Relaxed point defects in PbCu2O2 (C2/c)

Each is one defect in a periodic cell, named by the atoms that it adds and removes. Nearby atoms may have rearranged, and its site needn't be the most stable one. Unless it was free, the lattice is the bulk crystal's, which may come from another functional.

Bi in place of one Pb atom (BiCu24O24Pb11, charge +1), loosely relaxed in r2SCAN:
60
Lattice="8.143 4.1744 4.3997 -4.0424 8.3489 4.4512 -4.0424 -8.3489 4.4512" pbc="T T T"
Cu -1.981 0.006 2.252
O 2.584 2.655 3.123
O -1.457 -1.522 3.151
Pb 1.068 0.997 3.385
O -0.563 2.687 3.389
Pb -3.051 5.196 3.36
Cu -2.027 -6.234 4.424
Cu 0.039 -4.162 4.445
Cu 2.062 -2.079 4.443
Cu -2.024 2.11 4.392
Cu 6.102 2.086 4.399
Cu -0.009 4.185 4.364
Cu 2.048 6.241 4.427
O -3.539 -6.814 5.342
O 4.628 1.509 5.343
O 0.556 5.657 5.34
O 0.581 -2.652 5.385
O -3.479 1.52 5.363
Pb 3.09 3.171 5.54
Pb -0.972 7.333 5.534
Bi -5.044 -5.301 5.563
Pb -1.023 -1.014 5.556
O -2.579 -2.681 5.736
O 1.521 1.505 5.723
O -2.532 5.689 5.737
O 5.639 5.72 5.735
Cu -2.032 -4.196 6.646
Cu 0.013 2.067 6.628
Cu 4.119 6.291 6.647
Cu 2.052 8.344 6.629
Cu -4.074 -2.107 6.653
Cu 4.102 -2.05 6.68
Cu 2.077 0.019 6.704
Cu -2.002 4.167 6.651
Cu -4.005 6.265 6.678
O 2.603 6.831 7.547
O -5.544 -1.504 7.587
O -1.464 2.646 7.562
Pb 1.022 -3.175 7.697
O 2.635 -1.48 7.678
Pb 5.117 1.02 7.719
Pb -3.037 1.013 7.772
Pb 1.038 5.186 7.76
O -0.512 -1.525 7.95
O 3.556 2.676 7.924
O -0.513 6.845 7.943
O 3.537 11.01 7.914
O -4.573 2.687 7.966
Cu 4.071 -4.171 8.817
Cu 4.109 4.19 8.84
Cu 0.048 -0.028 8.884
Cu 2.091 2.068 8.866
Cu 0.041 8.348 8.869
O 0.614 1.477 9.794
Pb -0.947 3.149 9.951
Pb 3.095 7.339 9.953
O -2.521 1.516 10.164
O 1.517 5.708 10.162
Cu -4.003 2.092 11.101
Cu 2.06 4.186 11.067

Bi in place of one Pb atom (BiCu24O24Pb11, charge -1), loosely relaxed in r2SCAN:
60
Lattice="8.143 4.1744 4.3997 -4.0424 8.3489 4.4512 -4.0424 -8.3489 4.4512" pbc="T T T"
O 1.096 0.872 1.077
Cu -1.949 0.049 2.243
Cu 4.024 2.097 2.205
O -1.445 -1.482 3.161
O 2.552 2.636 3.184
Pb -2.959 -3.208 3.33
Pb 1.021 0.947 3.376
O -0.598 2.646 3.426
Cu 2.01 -2.04 4.441
Cu 4.045 -0.022 4.408
Cu -2.091 2.081 4.379
Cu -0.002 4.104 4.42
Cu 0.001 -4.08 4.463
Cu 2.072 6.232 4.469
Cu -3.982 8.129 4.491
O -3.559 1.517 5.348
O 0.541 -2.584 5.42
O 4.598 1.472 5.351
O 0.641 5.531 5.384
Pb -0.951 7.327 5.478
Pb -1.07 -0.991 5.604
Pb 3.112 3.179 5.553
Bi -4.998 -5.025 5.683
O -2.531 5.721 5.705
O 5.697 5.768 5.734
O -2.578 -2.685 5.773
O 1.505 1.619 5.81
Cu -4.114 -2.116 6.628
Cu -2.023 4.204 6.619
Cu 4.144 6.273 6.64
Cu 2.033 8.343 6.605
Cu -2.049 -4.225 6.672
Cu 4.068 -1.969 6.72
Cu -0.035 2.142 6.66
Cu -4.008 6.266 6.669
Cu 2.019 0.128 6.772
O -5.59 -1.49 7.548
O 2.593 6.81 7.503
O -1.541 2.69 7.56
Pb 5.07 9.292 7.599
O 2.578 -1.389 7.665
Pb 1.071 -3.067 7.806
Pb -3.116 1.076 7.767
Pb 1.023 5.188 7.77
O 3.406 11.017 7.81
O 3.601 2.61 7.946
O -4.612 2.799 7.942
O -0.543 6.827 7.937
O -0.527 -1.454 7.988
Cu 4.074 4.155 8.845
Cu 1.993 10.394 8.802
Cu 0.006 0.093 8.863
Cu -5.943 1.969 8.94
Cu 2.091 2.085 8.871
O 0.513 1.647 9.735
Pb 3.071 7.405 9.915
Pb -1.068 3.23 9.996
O -2.573 1.528 10.164
O 1.476 5.772 10.203
Cu 2.01 4.236 11.092
